Relaxed crystal structures

SrAg9Ga2 (I41/amd), relaxed in r2SCAN:
{"group": "I4_1/amd", "origin": 2, "cell": {"a": 11.266, "c": 7.274}, "sites": [["Sr", "4a", 0, 0.75, 0.125], ["Ag", "4b", 0, 0.25, 0.375], ["Ag", "32i", 0.1219, 0.0448, 0.1858], ["Ga", "8d", 0, 0, 0.5]]}

Ag32F (Pm-3m), no spin, relaxed in r2SCAN:
{"group": "Pm-3m", "cell": {"a": 8.294}, "sites": [["F", "1b", 0.5, 0.5, 0.5], ["Ag", "6e", 0.2465, 0, 0], ["Ag", "6f", 0.2174, 0.5, 0.5], ["Ag", "8g", 0.2506, 0.2506, 0.2506], ["Ag", "12h", 0.2421, 0.5, 0]]}

Ag32O (Pm-3m), no spin, relaxed in r2SCAN:
{"group": "Pm-3m", "cell": {"a": 8.273}, "sites": [["O", "1b", 0.5, 0.5, 0.5], ["Ag", "6e", 0.2479, 0, 0], ["Ag", "6f", 0.2269, 0.5, 0.5], ["Ag", "8g", 0.249, 0.249, 0.249], ["Ag", "12h", 0.245, 0.5, 0]]}
